Relaxed structures: P-3m1 BaMg2Bi2(0001) on R3m InSe(0001)

3 cells of BaMg2Bi2(0001) on 4 of InSe(0001), with [01-10] along [1-210]; the film is strained by −4.5% and −4.5% in the plane and +3.4% along its normal. The learned potential PET-MAD placed the film on the substrate, for up to three pairs of terminations. DFT then relaxed up to 6 Å on each side of the interface, with the rest of the substrate held and the rest of the film rigid, and the same atoms of each slab alone.

The strained slab of P-3m1 BaMg2Bi2(0001) alone (9 Ba, 18 Bi and 18 Mg atoms), relaxed in r2SCAN+rVV10:
45
Lattice="8.044 0 0 -4.022 6.9663 0 0 0 38.4" pbc="T T F"
Mg 6.694 2.307 7.567
Mg 2.672 4.629 7.567
Mg -1.35 6.951 7.567
Bi 1.333 2.305 8.29
Bi 5.356 4.627 8.29
Bi 1.334 6.949 8.29
Ba 4.015 2.309 10.654
Ba -0.007 4.631 10.654
Ba 4.015 6.953 10.654
Bi 6.696 2.311 12.942
Bi 2.674 4.633 12.942
Bi -1.348 6.956 12.942
Mg 1.333 2.311 13.955
Mg 5.355 4.633 13.955
Mg 1.333 6.955 13.955
Mg 6.694 2.309 15.916
Mg 2.672 4.632 15.916
Mg -1.35 6.954 15.916
Bi 1.333 2.311 16.929
Bi 5.355 4.633 16.929
Bi 1.333 6.955 16.929
Ba 4.015 2.311 19.2
Ba -0.007 4.633 19.2
Ba 4.015 6.955 19.2
Bi 6.696 2.311 21.472
Bi 2.674 4.633 21.472
Bi -1.348 6.956 21.472
Mg 1.333 2.311 22.485
Mg 5.355 4.633 22.485
Mg 1.333 6.955 22.485
Mg 6.694 2.309 24.446
Mg 2.672 4.632 24.446
Mg -1.35 6.954 24.446
Bi 1.333 2.311 25.459
Bi 5.355 4.633 25.459
Bi 1.333 6.955 25.459
Ba 4.016 2.313 27.744
Ba -0.006 4.636 27.744
Ba 4.016 6.958 27.744
Bi 6.693 2.31 30.109
Bi 2.671 4.632 30.109
Bi -1.351 6.954 30.109
Mg 1.329 2.311 30.833
Mg 5.351 4.634 30.833
Mg 1.329 6.956 30.833
